Relaxed structures: Fm-3m SnF3(100) on P4/nmm SmSF(001)

2 cells of SnF3(100) on 5 of SmSF(001), with [010] along [120]; the film is strained by −0.4% and −0.4% in the plane and +0.2% along its normal. The learned potential PET-MAD placed the film on the substrate, for up to three pairs of terminations. DFT then relaxed up to 6 Å on each side of the interface, with the rest of the substrate held and the rest of the film rigid, and the same atoms of each slab alone.

The interface (90 F, 30 S, 30 Sm and 20 Sn atoms), relaxed in r2SCAN+rVV10:
170
Lattice="3.8662 7.7325 0 -7.7325 3.8662 0 0 0 53.76" pbc="T T F"
S -5.793 3.867 6.765
S -1.927 3.867 6.765
S -5.793 7.734 6.765
S -1.927 7.734 6.765
S 1.939 7.734 6.765
Sm -3.858 1.929 7.694
Sm 0.008 1.929 7.694
Sm -3.858 5.796 7.694
Sm 0.008 5.796 7.694
Sm -3.858 9.662 7.694
F -1.929 1.933 9.199
F -7.725 3.866 9.199
F -3.859 3.866 9.199
F 0.008 3.866 9.199
F -5.796 5.8 9.199
F -1.929 5.8 9.199
F 1.937 5.8 9.199
F -3.859 7.732 9.199
F 0.008 7.732 9.199
F -1.929 9.666 9.199
Sm -5.801 3.866 10.722
Sm -1.935 3.866 10.722
Sm 1.931 3.866 10.722
Sm -1.935 7.733 10.722
Sm 1.931 7.733 10.722
S -3.866 1.933 11.527
S 0 1.933 11.527
S -3.866 5.799 11.527
S 0 5.799 11.527
S -3.866 9.666 11.527
S -5.799 3.866 13.546
S -1.933 3.866 13.546
S 1.933 3.866 13.546
S -1.933 7.732 13.546
S 1.933 7.732 13.546
Sm -3.866 1.933 14.404
Sm 0 1.933 14.404
Sm -3.866 5.799 14.404
Sm 0 5.799 14.404
Sm -3.866 9.666 14.404
F 0 0 15.963
F -1.933 1.933 15.963
F -3.866 3.866 15.963
F 0 3.866 15.963
F -5.799 5.799 15.963
F -1.933 5.799 15.963
F 1.933 5.799 15.963
F -3.866 7.732 15.963
F 0 7.732 15.963
F -1.933 9.666 15.963
Sm -5.799 3.866 17.522
Sm -1.933 3.866 17.522
Sm 1.933 3.866 17.522
Sm -1.933 7.732 17.522
Sm 1.933 7.732 17.522
S -3.866 1.933 18.38
S 0 1.933 18.38
S -3.866 5.799 18.38
S 0 5.799 18.38
S -3.866 9.666 18.38
S -5.799 3.866 20.399
S -1.933 3.866 20.399
S 1.933 3.866 20.399
S -1.933 7.732 20.399
S 1.933 7.732 20.399
Sm -3.876 5.801 21.25
Sm 0.01 5.798 21.25
Sm -3.866 1.933 21.26
Sm -0.001 1.923 21.263
Sm -3.865 9.676 21.263
F -1.933 5.8 22.747
F -1.918 1.927 22.808
F -3.886 3.867 22.787
F 0.006 3.855 22.781
F -5.825 5.8 22.831
F 1.96 5.799 22.831
F -3.872 7.744 22.781
F 0.02 7.732 22.787
F -1.948 9.672 22.808
F 0 0 22.883
Sm -1.953 3.882 24.289
Sm 1.933 3.866 24.339
Sm -1.912 7.717 24.29
Sm -5.778 3.862 24.43
Sm 1.912 7.737 24.428
S -3.812 5.831 25.225
S -0.054 5.768 25.226
S -3.866 1.934 25.27
S -0.043 2.052 25.366
S -3.823 9.548 25.365
F -5.812 4.009 26.709
F 1.946 7.591 26.707
F -3.269 4.039 28.095
F 0.958 5.044 28.091
F -4.831 6.568 28.08
F -0.598 7.576 28.091
Sn -0.843 2.757 28.345
Sn -3.02 8.858 28.348
Sn -5.073 4.677 28.425
Sn 1.205 6.936 28.426
F -6.999 5.19 28.852
F 3.129 6.419 28.856
F -2.092 1.072 28.98
F -1.776 10.543 28.992
F -4.624 4.983 30.325
F 0.755 6.645 30.327
F -0.911 2.952 30.599
F -2.947 8.653 30.599
F -1.553 1.014 32.603
F 0.93 2.322 32.608
Sn -0.966 2.909 32.599
F -2.856 3.505 32.597
Sn -4.829 4.842 32.599
F -0.376 4.8 32.596
F -3.486 6.813 32.603
Sn 0.971 6.775 32.599
F -1.003 8.121 32.608
Sn -2.899 8.709 32.599
F -4.789 9.304 32.597
F -2.309 10.599 32.596
F -0.967 2.91 34.584
F -2.9 8.71 34.584
F -4.827 4.841 34.965
F 0.973 6.774 34.965
F -6.722 5.438 36.949
F -4.242 6.733 36.947
F -0.922 7.371 36.949
F 1.558 8.666 36.947
F -5.42 2.947 36.954
Sn -0.963 2.909 36.95
F -2.936 4.255 36.959
Sn -4.832 4.842 36.95
F 0.38 4.88 36.954
F 2.864 6.188 36.959
Sn 0.967 6.775 36.95
Sn -2.896 8.708 36.95
F -4.833 4.844 38.935
F 0.966 6.777 38.935
F -0.96 2.908 39.316
F -2.893 8.708 39.316
F -1.553 1.014 41.305
F 0.93 2.322 41.31
Sn -0.966 2.909 41.302
F -2.856 3.505 41.3
Sn -4.829 4.842 41.301
F -0.376 4.8 41.298
F -3.486 6.813 41.305
Sn 0.971 6.775 41.301
F -1.003 8.121 41.31
Sn -2.899 8.709 41.302
F -4.789 9.304 41.3
F -2.309 10.599 41.298
F -0.953 2.907 43.331
F -2.886 8.707 43.331
F -3.945 5.036 43.386
F 1.854 6.97 43.386
F -6.208 5.812 44.741
F -0.409 7.745 44.741
F -5.323 3.136 44.824
F 0.476 5.069 44.824
Sn -4.477 4.91 45.293
Sn 1.323 6.843 45.293
F -1.664 0.906 45.475
Sn -0.501 2.99 45.462
F -3.597 6.706 45.475
Sn -2.434 8.789 45.462
F -2.711 3.998 45.558
F -4.644 9.797 45.558
F -5.068 4.804 47.106
F 0.731 6.738 47.106

The strained slab of Fm-3m SnF3(100) alone (60 F and 20 Sn atoms), relaxed in r2SCAN+rVV10:
80
Lattice="3.8662 7.7325 0 -7.7325 3.8662 0 0 0 33.6" pbc="T T F"
F -4.749 4.867 6.64
F 1.195 6.918 6.625
F -1.095 7.667 8.232
F 0.725 1.788 8.254
Sn -1.371 2.812 8.304
F -0.177 4.947 8.256
Sn -3.302 8.642 8.301
F -2.233 10.691 8.319
Sn 0.671 6.744 8.445
Sn -5.21 4.765 8.482
F 2.43 5.864 8.937
F -4.373 6.541 8.911
F 1.535 8.525 8.915
F -3.48 3.858 8.97
F -0.968 2.925 10.42
F -5.713 4.649 10.385
F 0.188 6.617 10.355
F -2.906 8.706 10.42
F -2.83 3.513 12.449
F -0.35 4.809 12.448
F -4.763 9.313 12.449
F -2.283 10.608 12.448
F -1.528 1.023 12.455
F 0.956 2.331 12.46
Sn -0.941 2.918 12.451
Sn -4.803 4.851 12.451
F -3.461 6.822 12.455
Sn 0.996 6.784 12.451
F -0.977 8.13 12.46
Sn -2.874 8.717 12.451
F -0.942 2.919 14.436
F -2.875 8.719 14.436
F -4.801 4.85 14.817
F 0.998 6.783 14.817
Sn -0.937 2.917 16.802
F -5.394 2.956 16.806
F -2.91 4.264 16.811
Sn -4.807 4.851 16.802
F 0.405 4.889 16.806
F -6.697 5.447 16.801
F 2.889 6.197 16.811
F -4.216 6.742 16.799
Sn 0.992 6.784 16.802
F -0.897 7.38 16.801
Sn -2.87 8.717 16.802
F 1.583 8.675 16.799
F -4.808 4.853 18.788
F 0.991 6.786 18.788
F -0.935 2.917 19.168
F -2.868 8.717 19.168
F -1.528 1.023 21.157
F 0.956 2.331 21.162
Sn -0.941 2.918 21.154
F -2.83 3.513 21.152
F -0.35 4.809 21.15
Sn -4.803 4.851 21.153
F -3.461 6.822 21.157
Sn 0.996 6.784 21.153
F -0.977 8.13 21.162
Sn -2.874 8.717 21.154
F -4.763 9.313 21.152
F -2.283 10.608 21.15
F -0.927 2.916 23.183
F -3.92 5.045 23.238
F 1.879 6.978 23.238
F -2.86 8.716 23.183
F -6.183 5.821 24.593
F -0.384 7.754 24.593
F -5.297 3.144 24.676
F 0.502 5.078 24.676
Sn -4.452 4.918 25.145
Sn 1.348 6.851 25.145
F -1.639 0.915 25.327
Sn -0.476 2.998 25.314
F -3.572 6.715 25.327
Sn -2.409 8.798 25.314
F -2.686 4.007 25.41
F -4.619 9.806 25.41
F -5.043 4.813 26.958
F 0.756 6.747 26.958
